Relaxed structures from a DFT study of Ti on Ir's site in Ir (Fm-3m)

They can include metastable forms and reference structures, such as a clean host or a free molecule. Learned potentials proposed many of the starting structures, and made any amorphous part.

A periodic cell (Ir215Ti), relaxed in r2SCAN:
216
Lattice="0 11.5368 11.5368 11.5368 0 11.5368 11.5368 11.5368 0" pbc="T T T"
Ti 0 0 0
Ir 1.912 1.912 0
Ir 3.864 3.864 0
Ir 5.768 5.768 0
Ir 7.673 7.673 0
Ir 9.625 9.625 0
Ir 1.912 0 1.912
Ir 0 1.912 1.912
Ir 3.842 1.923 1.923
Ir 1.923 3.842 1.923
Ir 5.77 3.845 1.925
Ir 3.845 5.77 1.925
Ir 7.692 5.767 1.925
Ir 5.767 7.692 1.925
Ir 9.614 7.695 1.923
Ir 7.695 9.614 1.923
Ir 11.537 9.625 1.912
Ir 9.625 11.537 1.912
Ir 1.923 1.923 3.842
Ir 5.77 1.925 3.845
Ir 3.843 3.843 3.843
Ir 7.691 3.846 3.846
Ir 1.925 5.77 3.845
Ir 5.768 5.768 3.847
Ir 9.612 5.767 3.845
Ir 3.846 7.691 3.846
Ir 7.694 7.694 3.843
Ir 5.767 9.612 3.845
Ir 9.614 9.614 3.842
Ir 11.537 11.537 3.836
Ir 3.864 0 3.864
Ir 0 3.864 3.864
Ir 11.537 7.673 3.864
Ir 7.673 11.537 3.864
Ir 5.768 0 5.768
Ir 3.845 1.925 5.77
Ir 7.692 1.925 5.767
Ir 1.925 3.845 5.77
Ir 5.768 3.847 5.768
Ir 9.612 3.845 5.767
Ir 0 5.768 5.768
Ir 3.847 5.768 5.768
Ir 7.69 5.768 5.768
Ir 11.537 5.768 5.768
Ir 1.925 7.692 5.767
Ir 5.768 7.69 5.768
Ir 9.612 7.692 5.77
Ir 13.462 7.692 5.77
Ir 3.845 9.612 5.767
Ir 7.692 9.612 5.77
Ir 11.537 9.615 5.765
Ir 15.382 9.612 5.77
Ir 5.768 11.537 5.768
Ir 9.615 11.537 5.765
Ir 13.458 11.537 5.765
Ir 7.692 13.462 5.77
Ir 11.537 13.458 5.765
Ir 9.612 15.382 5.77
Ir 7.673 0 7.673
Ir 5.767 1.925 7.692
Ir 9.614 1.923 7.695
Ir 3.846 3.846 7.691
Ir 7.694 3.843 7.694
Ir 11.537 3.864 7.673
Ir 1.925 5.767 7.692
Ir 5.768 5.768 7.69
Ir 9.612 5.77 7.692
Ir 13.462 5.77 7.692
Ir 0 7.673 7.673
Ir 3.843 7.694 7.694
Ir 7.691 7.691 7.691
Ir 11.537 7.692 7.692
Ir 15.383 7.691 7.691
Ir 1.923 9.614 7.695
Ir 5.77 9.612 7.692
Ir 9.614 9.614 7.691
Ir 13.46 9.614 7.691
Ir 17.304 9.612 7.692
Ir 3.864 11.537 7.673
Ir 7.692 11.537 7.692
Ir 11.537 11.537 7.691
Ir 15.381 11.537 7.692
Ir 5.77 13.462 7.692
Ir 9.614 13.46 7.691
Ir 13.46 13.46 7.691
Ir 7.691 15.383 7.691
Ir 11.537 15.381 7.692
Ir 9.612 17.304 7.692
Ir 9.625 0 9.625
Ir 7.695 1.923 9.614
Ir 11.537 1.912 9.625
Ir 5.767 3.845 9.612
Ir 9.614 3.842 9.614
Ir 3.845 5.767 9.612
Ir 7.692 5.77 9.612
Ir 11.537 5.765 9.615
Ir 15.382 5.77 9.612
Ir 1.923 7.695 9.614
Ir 5.77 7.692 9.612
Ir 9.614 7.691 9.614
Ir 13.46 7.691 9.614
Ir 17.304 7.692 9.612
Ir 0 9.625 9.625
Ir 3.842 9.614 9.614
Ir 7.691 9.614 9.614
Ir 11.537 9.614 9.614
Ir 15.382 9.614 9.614
Ir 1.912 11.537 9.625
Ir 5.765 11.537 9.615
Ir 9.614 11.537 9.614
Ir 13.46 11.537 9.614
Ir 17.309 11.537 9.615
Ir 7.691 13.46 9.614
Ir 11.537 13.46 9.614
Ir 15.382 13.46 9.614
Ir 5.77 15.382 9.612
Ir 9.614 15.382 9.614
Ir 13.46 15.382 9.614
Ir 7.692 17.304 9.612
Ir 11.537 17.309 9.615
Ir 9.625 1.912 11.537
Ir 11.537 3.836 11.537
Ir 7.673 3.864 11.537
Ir 5.768 5.768 11.537
Ir 9.615 5.765 11.537
Ir 13.458 5.765 11.537
Ir 3.864 7.673 11.537
Ir 7.692 7.692 11.537
Ir 11.537 7.691 11.537
Ir 15.381 7.692 11.537
Ir 1.912 9.625 11.537
Ir 5.765 9.615 11.537
Ir 9.614 9.614 11.537
Ir 13.46 9.614 11.537
Ir 17.309 9.615 11.537
Ir 3.836 11.537 11.537
Ir 7.691 11.537 11.537
Ir 11.537 11.537 11.537
Ir 15.383 11.537 11.537
Ir 19.237 11.537 11.537
Ir 5.765 13.458 11.537
Ir 9.614 13.46 11.537
Ir 13.46 13.46 11.537
Ir 17.309 13.458 11.537
Ir 7.692 15.381 11.537
Ir 11.537 15.383 11.537
Ir 15.381 15.381 11.537
Ir 9.615 17.309 11.537
Ir 13.458 17.309 11.537
Ir 11.537 19.237 11.537
Ir 7.692 5.77 13.462
Ir 11.537 5.765 13.458
Ir 5.77 7.692 13.462
Ir 9.614 7.691 13.46
Ir 13.46 7.691 13.46
Ir 7.691 9.614 13.46
Ir 11.537 9.614 13.46
Ir 15.382 9.614 13.46
Ir 5.765 11.537 13.458
Ir 9.614 11.537 13.46
Ir 13.46 11.537 13.46
Ir 17.309 11.537 13.458
Ir 7.691 13.46 13.46
Ir 11.537 13.46 13.46
Ir 15.382 13.46 13.46
Ir 19.232 13.459 13.459
Ir 9.614 15.382 13.46
Ir 13.46 15.382 13.46
Ir 17.304 15.382 13.462
Ir 21.151 15.379 13.459
Ir 11.537 17.309 13.458
Ir 15.382 17.304 13.462
Ir 13.459 19.232 13.459
Ir 15.379 21.151 13.459
Ir 9.612 5.77 15.382
Ir 7.691 7.691 15.383
Ir 11.537 7.692 15.381
Ir 5.77 9.612 15.382
Ir 9.614 9.614 15.382
Ir 13.46 9.614 15.382
Ir 7.692 11.537 15.381
Ir 11.537 11.537 15.383
Ir 15.381 11.537 15.381
Ir 9.614 13.46 15.382
Ir 13.46 13.46 15.382
Ir 17.304 13.462 15.382
Ir 21.151 13.459 15.379
Ir 11.537 15.381 15.381
Ir 15.383 15.383 15.383
Ir 19.231 15.379 15.379
Ir 13.462 17.304 15.382
Ir 17.305 17.305 15.383
Ir 15.379 19.231 15.379
Ir 13.459 21.151 15.379
Ir 9.612 7.692 17.304
Ir 7.692 9.612 17.304
Ir 11.537 9.615 17.309
Ir 9.615 11.537 17.309
Ir 13.458 11.537 17.309
Ir 11.537 13.458 17.309
Ir 15.382 13.462 17.304
Ir 13.462 15.382 17.304
Ir 17.305 15.383 17.305
Ir 15.383 17.305 17.305
Ir 19.227 17.305 17.305
Ir 17.305 19.227 17.305
Ir 11.537 11.537 19.237
Ir 13.459 13.459 19.232
Ir 15.379 15.379 19.231
Ir 17.305 17.305 19.227
Ir 19.231 19.231 19.231
Ir 21.151 21.151 19.232
Ir 15.379 13.459 21.151
Ir 13.459 15.379 21.151
Ir 21.151 19.232 21.151
Ir 19.232 21.151 21.151
